Relaxed surfaces of PMgCu (F-43m)

Miller indices refer to the conventional cell with roughly a = 5.8 Å. A slab's termination, or an adsorbate's site, needn't be the most stable one. Unless it was free, the lattice is the bulk crystal's, which may come from another functional.

A (111) slab (5 Cu, 5 Mg and 5 P atoms), relaxed in r2SCAN with the first 7 atoms held:
15
Lattice="4.099 0 0 -2.0495 3.5499 0 0 0 29.3807" pbc="T T F"
P 0 2.367 11.344
Cu 2.05 1.183 12.18
Mg 0 2.367 13.854
P 2.05 1.183 14.69
Cu 0 0 15.527
Mg 2.05 1.183 17.2
P 0 0 18.037
Mg 2.05 1.183 7.259
P 0 0 7.963
Cu 0 2.367 8.932
Mg 0 0 10.523
Cu 0 2.367 18.97
Mg 0 0 20.55
P 0 2.367 21.493
Cu 2.05 1.183 21.75

A (110) slab (16 Cu, 16 Mg and 16 P atoms), relaxed in r2SCAN with the first 18 atoms held:
48
Lattice="4.099 0 0 0 11.5938 0 0 0 30.7161" pbc="T T F"
Cu 0 1.449 13.309
P 2.05 2.898 13.309
Mg 0 4.348 13.309
Cu 0 7.246 13.309
P 2.05 8.695 13.309
Mg 0 10.145 13.309
P 0 0 15.358
Mg 2.05 1.449 15.358
Cu 2.05 4.348 15.358
P 0 5.797 15.358
Mg 2.05 7.246 15.358
Cu 2.05 10.145 15.358
Cu 0 1.449 17.408
P 2.05 2.898 17.408
Mg 0 4.348 17.408
Cu 0 7.246 17.408
P 2.05 8.695 17.408
Mg 0 10.145 17.408
P 0 5.682 7.13
Mg 2.05 7.082 7.247
Cu 2.05 4.502 7.569
P 2.05 2.75 9.102
P 2.05 8.726 9.129
Mg 0 4.301 9.244
Cu 0 7.065 9.17
Mg 0 10.063 9.282
Cu 0 1.687 9.569
Cu 2.05 4.31 11.227
Mg 2.05 7.265 11.205
P 0 11.588 11.24
Mg 2.05 1.464 11.271
P 0 5.806 11.28
Cu 2.05 10.165 11.339
P 0 0.01 19.436
Cu 2.05 4.368 19.377
Mg 2.05 7.261 19.445
Mg 2.05 1.468 19.511
P 0 5.791 19.476
Cu 2.05 10.107 19.489
Cu 0 7.484 21.147
Mg 0 4.266 21.434
Cu 0 1.268 21.546
Mg 0 10.097 21.472
P 2.05 2.929 21.587
P 2.05 8.547 21.614
Cu 2.05 10.298 23.147
Mg 2.05 1.285 23.47
P 0 11.479 23.586

A (331) slab (10 Cu, 10 Mg and 10 P atoms), relaxed in r2SCAN with the first 12 atoms held:
30
Lattice="4.099 0 0 2.0495 8.9336 0 0 0 26.954" pbc="T T F"
Mg 2.05 2.351 11.15
P 4.099 0.94 11.482
Cu 4.099 8.463 11.815
Mg 4.099 5.642 12.48
P 2.05 4.232 12.812
Cu 4.099 2.821 13.145
Mg 0 0 13.809
P 4.099 7.523 14.142
Cu 2.05 6.112 14.474
Mg 2.05 3.291 15.139
P 4.099 1.881 15.472
Cu 2.05 0.47 15.804
Mg 2.05 1.25 7.265
P 2.05 8.766 7.441
Cu 4.099 7.729 8.118
Mg 4.099 4.588 8.567
P 2.05 3.241 8.744
Cu 4.099 1.708 9.172
Mg 2.05 7.975 9.856
P 4.099 6.522 10.108
Cu 2.05 5.201 10.585
Mg 4.099 6.578 16.475
P 2.05 5.187 16.808
Cu 4.099 3.718 17.193
Mg 4.099 0.948 17.801
Cu 2.05 7.259 18.022
P 4.099 8.411 18.223
Mg 2.05 4.178 19.125
Cu 2.05 1.562 19.338
P 4.099 2.807 19.491

A (211) slab (10 Cu, 10 Mg and 10 P atoms), relaxed in r2SCAN with the first 12 atoms held:
30
Lattice="4.099 0 0 0 10.0405 0 0 0 24.9696" pbc="T T F"
P 2.05 0 10.71
Cu 2.05 2.51 10.71
Mg 2.05 7.53 10.71
Mg 0 4.184 11.893
P 0 6.694 11.893
Cu 0 9.204 11.893
Mg 2.05 0.837 13.076
P 2.05 3.347 13.076
Cu 2.05 5.857 13.076
P 0 0 14.26
Cu 0 2.51 14.26
Mg 0 7.53 14.26
P 0 0.243 6.729
Cu 2.05 0.921 6.934
Cu 0 2.298 7.564
Mg 0 7.899 7.575
Mg 2.05 4.115 8.246
P 2.05 6.589 8.304
Mg 0 0.583 9.39
P 0 3.34 9.53
Cu 0 5.827 9.558
Mg 2.05 4.166 15.471
Cu 2.05 9.229 15.48
P 2.05 6.766 15.734
Cu 0 5.746 16.331
Mg 0 0.969 16.602
P 0 3.457 16.83
Cu 2.05 2.351 17.42
Mg 0 8.351 17.418
P 2.05 9.981 17.761
